Relaxed structures from a DFT study of a Si dangling bond (backed by two Ge and one Si) near the interface of HfO2/SiO2 on Si0.75Ge0.25(001) strained to Si

They can include metastable forms and reference structures, such as a clean host or a free molecule. Learned potentials proposed many of the starting structures, and made any amorphous part.

A periodic cell (Ge44H7Hf66O260Si200, charge -1), relaxed in HSE06:
577
Lattice="10.8885 10.8885 0 -10.8885 10.8885 0 1.0626 -0.3853 38.1647" pbc="T T T"
O -2.564 8.125 0.145
O -8.046 13.646 0.094
O 2.847 13.635 0.092
Si -1.688 14.524 0.126
O -2.574 19.019 0.149
Si -1.418 9.278 0.222
Si -6.831 14.731 0.245
Si 4.035 14.741 0.237
Si -1.413 20.149 0.218
Si 1.6 1.74 0.34
Si 2.001 7.062 0.307
Si -6.817 9.39 0.294
Si 4.071 9.386 0.303
Si 1.999 17.951 0.304
Si -3.681 6.985 0.416
Si 1.576 12.642 0.352
Si -3.659 17.841 0.429
Si -1.757 3.559 0.509
Si 7.49 12.683 0.514
Si -3.311 12.773 0.482
Si 0.247 8.144 1.512
Si 0.242 19.017 1.516
Si 3.069 5.497 1.642
Ge -5.298 8.185 1.644
Ge 5.595 8.165 1.636
Ge -8.058 10.943 1.56
Ge 2.818 10.945 1.554
Si 8.503 10.927 1.649
Si -2.388 10.962 1.626
Si -5.186 13.653 1.611
Si 5.667 13.659 1.628
Si 3.048 16.382 1.648
Ge -2.586 5.385 1.747
Ge -0.042 13.698 1.665
Ge -2.531 16.174 1.653
Ge 0.064 2.752 1.772
Si -6.581 12.269 2.931
Si 4.288 12.252 2.944
Si -1.099 17.631 2.922
Ge 1.553 4.212 3.002
Si -1.075 6.787 2.96
Si -9.375 9.52 2.974
Si 1.516 9.524 2.982
Ge -3.866 9.628 2.966
Ge 7.007 9.603 2.981
Ge 1.503 15.07 2.955
Si -3.982 4.092 3.142
Si -6.562 6.797 3.104
Si 4.333 6.799 3.114
Si -1.109 12.198 3.138
Si -3.962 14.996 3.109
Si -1.127 1.286 3.176
Ge -2.49 8.158 4.341
Ge 2.906 13.623 4.333
Ge -2.483 19.018 4.325
Si -2.548 2.711 4.425
Si 0.193 5.504 4.439
Si -7.982 8.196 4.367
Si 2.907 8.196 4.369
Si -5.279 10.932 4.374
Si 5.606 10.926 4.38
Ge -7.956 13.615 4.352
Si -2.544 13.603 4.394
Si 0.189 16.386 4.418
Si -5.25 5.472 4.517
Si -10.635 10.838 4.473
Si 0.245 10.853 4.459
Si -5.236 16.351 4.506
Si 1.561 6.852 5.75
Si -3.909 12.263 5.734
Si 6.969 12.253 5.748
Si 1.555 17.733 5.735
Si 1.584 1.365 5.799
Si -1.163 4.093 5.777
Si 4.256 4.103 5.774
Si -3.852 6.829 5.817
Si 7.035 6.824 5.814
Si -6.608 9.548 5.76
Si -1.15 9.52 5.761
Si 4.277 9.544 5.767
Si 1.58 12.252 5.794
Si -1.166 14.978 5.762
Si 4.239 14.986 5.766
Si -1.156 20.39 5.756
Ge -2.539 10.891 7.121
Ge 8.352 10.88 7.122
Ge -5.278 13.603 7.133
Si 0.201 13.62 7.146
Ge 5.599 13.606 7.133
Ge 2.895 16.365 7.148
Si 0.203 2.729 7.154
Si -2.489 5.469 7.168
Ge 2.899 5.473 7.152
Ge 0.173 8.148 7.162
Si -5.237 8.194 7.158
Si 5.653 8.191 7.158
Si -7.929 10.927 7.161
Si 2.956 10.929 7.16
Si -2.486 16.354 7.161
Ge 0.177 19.029 7.16
Si -1.159 1.361 8.509
Ge -3.904 4.117 8.533
Si 1.534 4.102 8.541
Si -6.578 6.814 8.527
Si 4.312 6.813 8.529
Si -3.886 9.537 8.549
Ge -9.328 9.564 8.533
Ge 1.56 9.567 8.536
Si -1.157 12.255 8.509
Ge -3.898 15.007 8.533
Si 1.532 14.99 8.536
Si -1.172 6.796 8.59
Si 7.001 9.533 8.552
Si -6.599 12.257 8.575
Si 4.285 12.256 8.577
Si -1.172 17.681 8.587
Si 2.94 2.79 9.89
Si 0.199 5.444 9.943
Si -5.27 5.469 9.935
Si 5.621 5.467 9.936
Ge -7.93 8.169 9.944
Si -2.536 8.183 9.931
Ge 2.958 8.169 9.943
Si 8.354 8.18 9.931
Si -5.204 10.913 9.926
Si 0.137 10.892 9.901
Si 5.684 10.913 9.926
Si 11.027 10.889 9.901
Ge -2.535 13.582 9.939
Ge 8.351 13.58 9.937
Si 2.937 13.68 9.89
Si 0.2 16.332 9.941
Si 1.544 1.392 11.118
Si 1.543 12.282 11.119
Si -1.194 4.107 11.271
Si 4.299 4.111 11.346
Si -3.914 6.83 11.269
Si 1.555 6.803 11.318
Si 6.975 6.828 11.27
Si -1.202 9.543 11.34
Si 9.687 9.541 11.339
Si -6.52 9.554 11.276
Si 4.368 9.554 11.276
Si -1.192 14.997 11.273
Si 4.297 15 11.345
Si 1.555 17.691 11.318
Si -3.894 12.228 11.388
Si 6.993 12.227 11.389
Ge 0.163 2.653 12.534
Ge -7.94 10.988 12.494
Ge 2.948 10.989 12.493
Ge 0.164 13.543 12.537
Ge -2.568 5.473 12.674
Si 2.97 5.532 12.697
Ge -5.21 8.186 12.741
Si 0.197 8.177 12.669
Ge 5.679 8.186 12.74
Ge -2.567 16.361 12.676
Si 2.969 16.421 12.697
Si 0.197 19.065 12.669
Si -2.559 10.86 12.791
Si 8.33 10.859 12.791
Si -5.237 13.618 12.751
Si 5.65 13.619 12.751
Ge 1.556 4.071 13.874
Si -9.254 9.588 13.862
Si 1.635 9.589 13.861
Ge 1.557 14.96 13.876
Si -1.16 6.845 14.059
Si -6.612 12.218 14.059
Si -1.127 12.201 14.055
Si 4.276 12.218 14.059
Si 9.761 12.2 14.054
Si -3.915 14.99 14.143
Si 6.973 14.99 14.142
Si -1.159 17.734 14.061
Si -6.659 6.911 14.179
Si 4.229 6.911 14.179
Ge -3.859 9.516 14.339
Ge 7.029 9.516 14.339
Si 2.629 2.496 15.222
Si 0.009 5.205 15.212
Si 2.629 13.384 15.223
Si 0.009 16.094 15.214
Si 0.541 0.172 15.286
Si -2.193 2.964 15.303
Si -7.639 8.771 15.337
Si 3.249 8.771 15.336
Si 0.541 11.061 15.286
Si -2.193 13.853 15.305
Si -5.051 5.754 15.441
Si 5.838 5.755 15.441
Si -5.841 10.419 15.377
Si 5.047 10.419 15.377
Si -2.642 7.823 15.621
Si 8.247 7.823 15.623
O 1.555 1.374 15.726
O 1.555 12.262 15.727
O -1.092 4.097 15.775
O -1.091 14.986 15.777
O -3.829 6.741 15.886
O 7.06 6.742 15.886
H 0.765 5.812 16.326
H 0.765 16.701 16.328
O 3.054 3.286 16.575
O -2.732 13.09 16.648
O 8.155 13.09 16.646
O 3.054 14.174 16.576
O 0.301 10.245 16.694
O 0.301 21.133 16.695
O 2.475 8.655 16.813
H -5.602 10.846 16.786
H 5.286 10.846 16.786
O 2.475 19.542 16.813
O 5.128 5.389 16.864
O 5.128 16.275 16.863
O -1.991 8.062 17.117
O -1.991 18.95 17.119
Si 1.276 9.365 17.665
Si 1.276 20.253 17.666
Si 2.585 3.376 18.116
Si 7.858 13.598 18.15
Si 2.584 14.264 18.117
O -4.422 14.421 18.07
O 6.466 14.418 18.07
O 1.066 3.979 18.232
O -0.846 5.912 18.171
Si -3.03 13.599 18.151
O 1.066 14.868 18.233
O -0.846 16.801 18.173
Si 5.312 4.641 18.273
Si 5.312 15.528 18.272
Si -1.097 7.5 18.356
O 0.332 8.253 18.364
Si -1.098 18.389 18.357
O 0.332 19.142 18.365
O -1.667 3.471 18.63
O -1.667 14.36 18.632
O 3.821 4.213 18.779
Si -0.389 4.485 18.804
O -8.93 10.265 18.826
O 1.957 10.265 18.826
O -8.225 12.794 18.752
O 2.663 12.794 18.753
O 3.821 15.102 18.779
Si -0.389 15.374 18.806
O -3.413 12.376 19.112
O 7.476 12.374 19.11
O -4.95 5.564 19.448
O 5.938 5.565 19.449
Si -8.836 11.639 19.679
Si 2.052 11.639 19.68
O -1.868 7.749 19.789
O -1.868 18.638 19.791
O 0.548 1.251 20.05
O -4.233 10.073 20.135
O 6.657 10.072 20.134
O 0.547 12.139 20.051
O -0.18 4.706 20.378
Si -3.366 11.433 20.408
Si 7.524 11.431 20.406
O -0.179 15.595 20.38
O -1.776 11.135 20.622
O 9.113 11.134 20.62
Si -4.516 5.183 20.963
O -7.975 11.461 21.028
O 2.912 11.46 21.029
Si -4.515 16.072 20.964
Si -0.509 1.02 21.222
O -3.077 4.528 21.247
Si -0.51 11.91 21.223
O -3.076 15.416 21.247
Si -1.697 7.982 21.386
Si -1.698 18.87 21.388
Hf -4.9 8.792 21.458
Hf 5.99 8.792 21.457
O -5.623 15.051 21.597
O 5.265 15.051 21.596
O -4.521 6.655 21.663
O 6.368 6.655 21.665
O 3.236 5.76 21.834
O -0.538 8.939 21.784
O -3.836 12.1 21.793
O 7.054 12.099 21.79
O 3.236 16.648 21.834
O -0.539 19.827 21.785
Hf -1.187 4.455 21.989
O -6.743 8.226 22.039
O 4.146 8.226 22.042
Hf -1.186 15.344 21.991
O -0.864 2.405 22.062
O -0.865 13.294 22.064
O -1.582 6.567 22.228
O -3.045 8.552 22.199
O 7.843 8.552 22.201
O -1.583 17.455 22.23
O 2.844 3.147 22.335
O 1.551 7.706 22.316
O 2.843 14.035 22.334
O 1.55 18.594 22.317
Si 3.876 4.371 22.358
Si 3.875 15.258 22.358
O 0.148 0.273 22.501
Si 3.01 7.19 22.537
O 0.147 11.162 22.503
Si 3.01 18.079 22.536
O -5.48 10.254 22.739
O 5.409 10.253 22.738
Hf -7.762 11.922 22.938
Hf 3.126 11.923 22.938
O 0.379 4.8 23.312
Hf 0.692 9.234 23.298
O 0.379 15.689 23.314
Hf 0.693 20.121 23.299
O -8.299 9.957 23.447
O 2.589 9.957 23.447
Hf -3.32 6.631 23.487
Hf -3.32 17.519 23.49
Hf -4.318 11.735 23.685
Hf 6.571 11.735 23.683
O -6.007 12.82 23.736
O 4.882 12.821 23.733
O 1.577 1.818 23.883
O 1.576 12.707 23.884
O 3.831 4.602 24.012
O -4.427 5.007 23.986
O 3.83 15.49 24.012
O -4.426 15.894 23.989
Hf -0.459 1.54 24.117
O -2.043 4.862 24.107
Hf -0.46 12.428 24.119
O -2.043 15.75 24.11
O 3.343 7.212 24.208
O -5.016 7.606 24.208
O 5.873 7.604 24.211
O -2.491 12.868 24.165
O 8.398 12.868 24.163
O 3.343 18.101 24.207
Hf 1.835 3.828 24.34
Hf -6.451 9.193 24.292
Hf 4.438 9.193 24.291
Hf 1.834 14.716 24.342
O 0.566 7.825 24.825
O 0.566 18.713 24.827
Hf -0.472 6.029 24.893
O -2.169 7.436 24.944
O -0.255 10.608 24.9
O 10.634 10.608 24.899
Hf -0.473 16.916 24.897
O -2.169 18.322 24.947
O -4.676 10.154 25.056
O 6.214 10.153 25.054
Hf 5.035 5.914 25.156
O -7.184 11.215 25.231
O 3.706 11.216 25.229
Hf -3.399 14.492 25.182
Hf 7.489 14.493 25.177
Hf 5.034 16.804 25.153
O 0.11 3.06 25.423
O 0.109 13.949 25.425
O 1.368 5.481 25.617
O 1.369 16.369 25.62
O -4.322 12.563 25.688
O 6.566 12.563 25.685
Hf -6.359 13.07 25.872
Hf 4.529 13.071 25.87
O 2.707 3.002 26.053
O 2.707 13.891 26.054
O -5.313 14.891 26.093
O 5.576 14.892 26.09
Hf 2.149 7.312 26.176
O -7.186 8.77 26.19
O 3.702 8.771 26.189
Hf 2.15 18.2 26.177
O -4.197 6.264 26.489
O 6.693 6.261 26.494
O 3.746 6.022 26.671
O -2.287 9.763 26.684
O 8.603 9.761 26.685
O 3.748 16.91 26.671
O -1.108 5.993 26.768
O -1.108 16.88 26.773
Hf -2.593 7.576 26.946
Hf 8.296 7.573 26.95
Hf -4.071 10.64 26.92
Hf 6.819 10.639 26.917
O 1.453 0.767 27.019
O 1.275 9.115 27.036
Hf -0.368 10.423 26.958
Hf 10.522 10.421 26.956
O 1.452 11.656 27.018
O 1.276 20.003 27.037
O -2.909 3.749 27.07
Hf -7.875 10.464 27.079
Hf 3.013 10.465 27.077
O -2.91 14.636 27.075
O -0.964 1.45 27.205
O -0.965 12.339 27.208
Hf 0.933 2.704 27.327
Hf 0.931 13.592 27.33
O -6.199 11.777 27.509
O 4.688 11.779 27.507
O -4.39 8.818 27.724
O 6.497 8.819 27.722
Hf -4.382 4.913 28.06
Hf -4.38 15.8 28.067
O 1.939 6.896 28.23
O -0.919 7.929 28.182
O 1.941 17.785 28.231
O -0.92 18.815 28.186
O -3.632 12.025 28.344
O 7.255 12.024 28.341
O -0.508 3.909 28.361
O -0.508 14.797 28.366
O 2.239 3.777 28.481
Hf 8.868 13.381 28.543
O 2.237 14.666 28.482
Hf -2.02 13.38 28.551
O -5.981 14.563 28.632
O 4.906 14.564 28.627
Hf 3.375 5.462 28.658
O -2.869 6.171 28.706
Hf 3.375 16.349 28.659
O -2.869 17.059 28.712
Hf -0.937 5.852 28.912
Hf -0.938 16.737 28.92
O -5.674 6.391 29.007
O 5.213 6.392 29.008
O -8.123 9.714 29.04
O 2.766 9.714 29.037
O -0.272 10.321 29.033
O 10.617 10.322 29.031
Hf 0.826 8.504 29.142
Hf 0.826 19.391 29.144
Hf -5.293 12.767 29.374
Hf 5.591 12.766 29.366
O 0.916 1.862 29.517
O 0.915 12.75 29.517
Hf -5.122 8.328 29.557
Hf 5.762 8.331 29.554
O -3.589 14.35 29.577
O 7.296 14.35 29.569
O -5.483 10.482 29.812
O 5.402 10.483 29.81
O -7.162 12.392 30.055
O 3.725 12.394 30.053
O 0.173 6.927 30.27
O 0.174 17.815 30.272
Hf 2.351 2.963 30.367
O -1.621 12.749 30.431
O 9.263 12.752 30.427
Hf 2.347 13.852 30.37
O 2.889 5.095 30.537
O -3.511 8.209 30.537
O 7.375 8.216 30.533
O 2.889 15.984 30.537
Hf -7.278 10.363 30.688
Hf 3.607 10.365 30.687
Hf 10.889 11.365 30.747
Hf -0.001 11.365 30.751
O -1.348 4.641 30.913
O -1.344 15.524 30.93
O 0.894 9.347 31.047
O 0.888 20.237 31.048
O -6.478 8.478 31.055
O 4.406 8.478 31.052
O -5.04 13.381 31.406
O 5.851 13.379 31.402
Hf -2.956 14.123 31.579
Hf 7.925 14.121 31.564
O 1.941 0.837 31.758
O 1.059 3.676 31.824
O 1.944 11.726 31.755
O 1.06 14.564 31.831
Si -0.309 4.485 32.13
Si -3.175 8.396 32.105
Si 7.709 8.399 32.101
O 3.505 3.377 32.223
O -3.819 4.914 32.244
O 3.508 14.267 32.221
Si -0.311 15.365 32.155
O -3.824 15.804 32.248
Hf 0.271 7.856 32.312
Hf 0.268 18.741 32.314
O 2.395 7.204 32.419
O -1.718 7.827 32.355
O -1.013 10.972 32.44
O 9.875 10.981 32.438
O 2.396 18.093 32.418
O -1.722 18.721 32.353
O -3.42 9.936 32.49
O 7.466 9.942 32.485
Hf 2.517 5.178 32.625
Hf 2.51 16.065 32.626
Si -6.063 13.478 32.678
Si 4.827 13.478 32.674
O 0.352 5.801 32.775
O -3.083 12.573 32.778
O 7.809 12.584 32.789
O 0.355 16.691 32.778
O -4.382 7.578 32.915
O 6.497 7.583 32.907
O -7.681 9.831 32.855
O 3.209 9.831 32.853
O -6.642 11.994 33.026
O 4.25 11.993 33.021
O 4.725 5.945 33.101
Hf -6.837 7.942 33.128
Hf 4.052 7.945 33.127
Si -2.48 11.123 33.099
Si 8.408 11.128 33.091
Si -8.15 11.353 33.15
Si 2.74 11.354 33.149
O 4.731 16.833 33.104
O -1.122 3.576 33.234
Si -4.511 5.93 33.255
Si 6.373 5.934 33.256
O -1.116 14.463 33.261
O -5.465 14.186 34.015
O 5.427 14.185 34.011
O 0.29 8.706 34.098
O 0.287 19.601 34.096
O 1.914 0.774 34.462
O 1.919 11.659 34.46
O 2.44 5.194 34.58
O 2.445 16.089 34.579
O -3.703 5.832 34.665
O -2.632 10.943 34.716
O 8.261 10.946 34.711
O -3.715 16.739 34.667
Si -0.91 3.418 34.898
O 3.414 7.6 34.975
Si -0.909 14.31 34.951
O 3.415 18.494 34.976
O 0.616 2.868 35.234
O 0.626 13.75 35.224
O -1.263 4.894 35.434
O -1.63 7.448 35.404
O -2.141 13.385 35.384
O 8.789 13.374 35.421
O -1.271 15.807 35.421
O -1.636 18.352 35.404
O 3.479 2.518 35.485
Si -0.137 8.126 35.535
O 3.48 13.409 35.48
Si -5.782 13.657 35.545
Si 5.101 13.662 35.542
Si -0.142 19.018 35.533
Si 1.952 1.941 35.599
Si -2.404 6.047 35.63
Si 2.439 6.441 35.606
Si 1.95 12.822 35.605
Si -2.413 16.948 35.633
Si 2.438 17.333 35.605
Si -3.092 12.115 35.736
Si 7.799 12.115 35.725
O -4.711 12.423 35.66
O 6.19 12.439 35.66
O 0.932 6.966 35.873
O 0.934 17.865 35.872
O -0.078 9.189 36.785
O -5.45 14.644 36.797
O 5.437 14.65 36.794
O -0.078 20.083 36.786
O 1.901 12.086 37.039
O 1.865 1.242 37.052
O 2.838 5.87 37.073
O -3.022 5.978 37.124
O 2.845 16.764 37.069
O -3.039 16.891 37.122
H -5.107 9.578 37.25
O -2.78 11.676 37.239
O 8.11 11.659 37.229
H -0.212 3.607 37.349
H 5.782 9.578 37.26
O -6.868 7.909 37.987
O 4.021 7.907 37.985
